Relaxed structures from a DFT study of these cases:
- a 2-atom Ni cluster on W(110)
- a single Ni adatom on W(110)
- a 3-atom Ni cluster on W(110)
- a 4-atom Ni cluster on W(110)
- a 5-atom Ni cluster on W(110)
- a 6-atom Ni cluster on W(110)

They can include metastable forms and reference structures, such as a clean host or a free molecule. Learned potentials proposed many of the starting structures, and made any amorphous part.

A slab (Ni6W96, net moment 0.9 μB), relaxed in r2SCAN+rVV10 with the first 48 atoms held:
102
Lattice="10.9521 -7.7443 0 7.3014 10.3257 0 0 0 25.2" pbc="T T F"
W 7.301 -5.163 2
W 10.039 -5.163 2
W 3.651 -2.581 2
W 6.389 -2.581 2
W 9.127 -2.581 2
W 11.865 -2.581 2
W 0 0 2
W 2.738 0 2
W 5.476 0 2
W 8.214 0 2
W 10.952 0 2
W 13.69 0 2
W 1.825 2.581 2
W 4.563 2.581 2
W 7.301 2.581 2
W 10.039 2.581 2
W 12.778 2.581 2
W 15.516 2.581 2
W 3.651 5.163 2
W 6.389 5.163 2
W 9.127 5.163 2
W 11.865 5.163 2
W 5.476 7.744 2
W 8.214 7.744 2
W 9.127 -6.454 4.236
W 5.476 -3.872 4.236
W 8.214 -3.872 4.236
W 10.952 -3.872 4.236
W 1.825 -1.291 4.236
W 4.563 -1.291 4.236
W 7.301 -1.291 4.236
W 10.039 -1.291 4.236
W 12.778 -1.291 4.236
W 0.913 1.291 4.236
W 3.651 1.291 4.236
W 6.389 1.291 4.236
W 9.127 1.291 4.236
W 11.865 1.291 4.236
W 14.603 1.291 4.236
W 2.738 3.872 4.236
W 5.476 3.872 4.236
W 8.214 3.872 4.236
W 10.952 3.872 4.236
W 13.69 3.872 4.236
W 4.563 6.454 4.236
W 7.301 6.454 4.236
W 10.039 6.454 4.236
W 6.389 9.035 4.236
W 2.747 0.012 6.449
W 10.958 -7.732 6.468
W 10.03 -5.162 6.474
W 12.761 -5.164 6.458
W 3.663 -2.572 6.466
W 6.394 -2.586 6.476
W 9.13 -2.581 6.476
W 11.864 -2.578 6.485
W 5.487 -0.007 6.471
W 8.222 -0.003 6.478
W 10.964 0.006 6.488
W 13.7 0 6.495
W 4.549 2.568 6.456
W 7.29 2.57 6.467
W 10.031 2.591 6.5
W 12.775 2.58 6.503
W 15.52 2.576 6.495
W 3.641 5.15 6.473
W 6.378 5.148 6.475
W 9.12 5.164 6.498
W 11.85 5.165 6.496
W 14.594 5.156 6.484
W 5.491 7.758 6.474
W 8.226 7.759 6.475
W 9.125 -6.447 8.645
W 11.858 -6.429 8.622
W 5.483 -3.869 8.647
W 8.205 -3.872 8.64
W 10.93 -3.867 8.643
W 4.593 -1.291 8.63
W 7.32 -1.306 8.645
W 10.051 -1.29 8.639
W 1.884 -1.21 8.634
W 3.642 1.287 8.609
W 6.389 1.264 8.628
W 9.125 1.28 8.643
W 11.88 1.293 8.647
W 13.673 3.866 8.646
W 13.637 -3.906 8.67
W 12.784 -1.311 8.682
W 15.511 -1.289 8.666
W 14.665 1.27 8.7
W 5.407 3.778 8.665
W 8.146 3.811 8.705
W 10.885 3.919 8.709
W 7.309 6.458 8.688
W 10.081 6.526 8.701
W 6.439 9.084 8.706
Ni 3.897 5.043 10.423
Ni 8.259 7.815 10.412
Ni 6.388 5.056 10.451
Ni 8.87 5.342 10.466
Ni 5.741 7.515 10.495
Ni 7.323 6.44 11.986

A slab (Ni6W96, net moment 0.7 μB), relaxed in r2SCAN+rVV10 with the first 48 atoms held:
102
Lattice="10.9521 -7.7443 0 7.3014 10.3257 0 0 0 25.2" pbc="T T F"
W 7.301 -5.163 2
W 10.039 -5.163 2
W 3.651 -2.581 2
W 6.389 -2.581 2
W 9.127 -2.581 2
W 11.865 -2.581 2
W 0 0 2
W 2.738 0 2
W 5.476 0 2
W 8.214 0 2
W 10.952 0 2
W 13.69 0 2
W 1.825 2.581 2
W 4.563 2.581 2
W 7.301 2.581 2
W 10.039 2.581 2
W 12.778 2.581 2
W 15.516 2.581 2
W 3.651 5.163 2
W 6.389 5.163 2
W 9.127 5.163 2
W 11.865 5.163 2
W 5.476 7.744 2
W 8.214 7.744 2
W 9.127 -6.454 4.236
W 5.476 -3.872 4.236
W 8.214 -3.872 4.236
W 10.952 -3.872 4.236
W 1.825 -1.291 4.236
W 4.563 -1.291 4.236
W 7.301 -1.291 4.236
W 10.039 -1.291 4.236
W 12.778 -1.291 4.236
W 0.913 1.291 4.236
W 3.651 1.291 4.236
W 6.389 1.291 4.236
W 9.127 1.291 4.236
W 11.865 1.291 4.236
W 14.603 1.291 4.236
W 2.738 3.872 4.236
W 5.476 3.872 4.236
W 8.214 3.872 4.236
W 10.952 3.872 4.236
W 13.69 3.872 4.236
W 4.563 6.454 4.236
W 7.301 6.454 4.236
W 10.039 6.454 4.236
W 6.389 9.035 4.236
W 10.033 -5.179 6.449
W 15.528 2.594 6.449
W 7.295 -5.154 6.466
W 3.649 -2.579 6.472
W 6.381 -2.576 6.472
W 9.118 -2.594 6.465
W 11.855 -2.593 6.475
W 14.598 -2.574 6.504
W 0.011 -0.008 6.467
W 2.743 -0.001 6.476
W 5.475 0.01 6.481
W 8.212 -0.015 6.471
W 10.952 -0.004 6.5
W 13.702 0.017 6.472
W 1.82 2.573 6.465
W 4.558 2.595 6.498
W 7.303 2.58 6.506
W 10.044 2.571 6.505
W 12.785 2.6 6.464
W 9.123 5.149 6.492
W 6.381 5.159 6.503
W 11.861 5.175 6.461
W 8.218 7.733 6.478
W 5.487 7.753 6.468
W 9.136 -6.457 8.61
W 10.899 -3.955 8.632
W 5.455 -3.858 8.632
W 8.191 -3.877 8.625
W 4.561 -1.287 8.644
W 7.285 -1.297 8.627
W 0.916 1.268 8.628
W 3.642 1.287 8.642
W 6.383 1.294 8.644
W 14.664 1.374 8.631
W 13.692 3.907 8.617
W 7.316 6.448 8.643
W 10.044 6.459 8.642
W 6.416 9.039 8.63
W 9.137 9.026 8.643
W 13.634 -3.921 8.704
W 10 -1.364 8.7
W 12.779 -1.269 8.697
W 15.552 -1.217 8.707
W 9.124 1.198 8.711
W 11.934 1.358 8.707
W 8.232 3.844 8.692
W 5.422 3.917 8.707
W 10.972 3.919 8.677
Ni 11.755 -2.588 10.405
Ni 13.723 0.095 10.417
Ni 10.316 2.329 10.425
Ni 14.293 -2.369 10.475
Ni 11.173 -0.113 10.508
Ni 12.741 -1.259 11.969

A slab (Ni6W96), relaxed in RPBE with the first 48 atoms held:
102
Lattice="11.0765 -7.8323 0 7.3843 10.443 0 0 0 25.4863" pbc="T T F"
W 7.384 -5.222 2.023
W 10.153 -5.222 2.023
W 3.692 -2.61 2.023
W 6.462 -2.61 2.023
W 9.231 -2.61 2.023
W 12 -2.61 2.023
W 0 0 2.023
W 2.769 0 2.023
W 5.538 0 2.023
W 8.307 0 2.023
W 11.076 0 2.023
W 13.846 0 2.023
W 1.846 2.61 2.023
W 4.615 2.61 2.023
W 7.384 2.61 2.023
W 10.153 2.61 2.023
W 12.923 2.61 2.023
W 15.692 2.61 2.023
W 3.693 5.222 2.023
W 6.462 5.222 2.023
W 9.231 5.222 2.023
W 12 5.222 2.023
W 5.538 7.832 2.023
W 8.307 7.832 2.023
W 9.231 -6.527 4.284
W 5.538 -3.916 4.284
W 8.307 -3.916 4.284
W 11.076 -3.916 4.284
W 1.846 -1.306 4.284
W 4.615 -1.306 4.284
W 7.384 -1.306 4.284
W 10.153 -1.306 4.284
W 12.923 -1.306 4.284
W 0.923 1.306 4.284
W 3.692 1.306 4.284
W 6.462 1.306 4.284
W 9.231 1.306 4.284
W 12 1.306 4.284
W 14.769 1.306 4.284
W 2.769 3.916 4.284
W 5.538 3.916 4.284
W 8.307 3.916 4.284
W 11.076 3.916 4.284
W 13.846 3.916 4.284
W 4.615 6.527 4.284
W 7.384 6.527 4.284
W 10.153 6.527 4.284
W 6.462 9.138 4.284
W 6.449 -2.63 6.549
W 2.764 -0.016 6.545
W 5.524 -0.021 6.545
W 8.321 0.021 6.545
W 11.081 0.016 6.544
W 16.614 0.002 6.547
W 7.396 2.631 6.548
W 10.159 2.626 6.54
W 12.926 2.605 6.544
W 15.693 2.609 6.547
W 6.467 5.234 6.537
W 9.233 5.234 6.532
W 11.996 5.209 6.531
W 14.762 5.21 6.537
W 8.304 7.838 6.544
W 11.07 7.817 6.54
W 11.073 -7.824 6.553
W 10.148 -5.208 6.567
W 9.227 -2.602 6.576
W 11.995 -2.61 6.578
W 13.849 -0.008 6.552
W 1.85 2.61 6.578
W 4.618 2.602 6.576
W 3.697 5.208 6.567
W 11.984 -6.524 8.734
W 12.938 -1.308 8.734
W 12.013 1.312 8.722
W 14.775 1.302 8.736
W 17.531 1.309 8.735
W 11.089 3.921 8.713
W 13.851 3.896 8.723
W 16.605 3.909 8.733
W 4.625 6.534 8.733
W 7.378 6.546 8.724
W 10.14 6.522 8.714
W 9.217 9.131 8.723
W 8.253 -3.986 8.788
W 11.037 -3.884 8.791
W 4.586 -1.381 8.799
W 7.388 -1.301 8.754
W 10.188 -1.208 8.803
W 3.658 1.208 8.802
W 6.457 1.304 8.751
W 9.261 1.381 8.799
W 2.808 3.883 8.79
W 5.591 3.986 8.788
W 8.341 3.979 8.761
W 12.888 6.464 8.76
Ni 9.067 -2.491 10.543
Ni 4.798 2.476 10.542
Ni 6.419 -2.494 10.589
Ni 5.623 0.02 10.638
Ni 8.256 -0.036 10.64
Ni 7.446 2.471 10.591

A slab (Ni6W96), relaxed in RPBE with the first 48 atoms held:
102
Lattice="11.0765 -7.8323 0 7.3843 10.443 0 0 0 25.4863" pbc="T T F"
W 7.384 -5.222 2.023
W 10.153 -5.222 2.023
W 3.692 -2.61 2.023
W 6.462 -2.61 2.023
W 9.231 -2.61 2.023
W 12 -2.61 2.023
W 0 0 2.023
W 2.769 0 2.023
W 5.538 0 2.023
W 8.307 0 2.023
W 11.076 0 2.023
W 13.846 0 2.023
W 1.846 2.61 2.023
W 4.615 2.61 2.023
W 7.384 2.61 2.023
W 10.153 2.61 2.023
W 12.923 2.61 2.023
W 15.692 2.61 2.023
W 3.693 5.222 2.023
W 6.462 5.222 2.023
W 9.231 5.222 2.023
W 12 5.222 2.023
W 5.538 7.832 2.023
W 8.307 7.832 2.023
W 9.231 -6.527 4.284
W 5.538 -3.916 4.284
W 8.307 -3.916 4.284
W 11.076 -3.916 4.284
W 1.846 -1.306 4.284
W 4.615 -1.306 4.284
W 7.384 -1.306 4.284
W 10.153 -1.306 4.284
W 12.923 -1.306 4.284
W 0.923 1.306 4.284
W 3.692 1.306 4.284
W 6.462 1.306 4.284
W 9.231 1.306 4.284
W 12 1.306 4.284
W 14.769 1.306 4.284
W 2.769 3.916 4.284
W 5.538 3.916 4.284
W 8.307 3.916 4.284
W 11.076 3.916 4.284
W 13.846 3.916 4.284
W 4.615 6.527 4.284
W 7.384 6.527 4.284
W 10.153 6.527 4.284
W 6.462 9.138 4.284
W 10.143 -5.221 6.546
W 12.904 -5.224 6.526
W 3.704 -2.6 6.537
W 6.467 -2.616 6.548
W 9.234 -2.61 6.548
W 0.007 0.011 6.539
W 2.779 0.013 6.518
W 5.549 -0.006 6.542
W 4.599 2.598 6.527
W 7.371 2.601 6.54
W 3.683 5.208 6.547
W 8.32 7.847 6.55
W 12 -2.608 6.558
W 8.316 -0.002 6.551
W 11.09 0.006 6.562
W 13.859 -0.001 6.572
W 10.143 2.622 6.575
W 12.92 2.609 6.577
W 15.698 2.604 6.569
W 6.451 5.207 6.553
W 9.221 5.224 6.577
W 11.983 5.224 6.57
W 14.759 5.213 6.556
W 5.557 7.844 6.551
W 9.231 -6.519 8.735
W 11.992 -6.502 8.71
W 5.546 -3.91 8.737
W 8.299 -3.916 8.731
W 11.054 -3.912 8.735
W 4.646 -1.303 8.718
W 7.404 -1.319 8.736
W 10.166 -1.305 8.731
W 1.908 -1.221 8.723
W 3.683 1.3 8.697
W 6.46 1.28 8.717
W 9.226 1.294 8.734
W 12.013 1.305 8.738
W 13.829 3.911 8.736
W 13.789 -3.955 8.758
W 12.929 -1.327 8.777
W 14.832 1.283 8.793
W 5.465 3.823 8.759
W 8.235 3.854 8.804
W 11.008 3.963 8.803
W 4.615 6.525 8.768
W 7.395 6.534 8.797
W 10.199 6.604 8.797
W 6.514 9.188 8.8
Ni 3.885 5.101 10.559
Ni 6.467 5.1 10.592
Ni 8.991 5.395 10.607
Ni 5.81 7.613 10.638
Ni 8.371 7.916 10.556
Ni 7.419 6.518 12.183
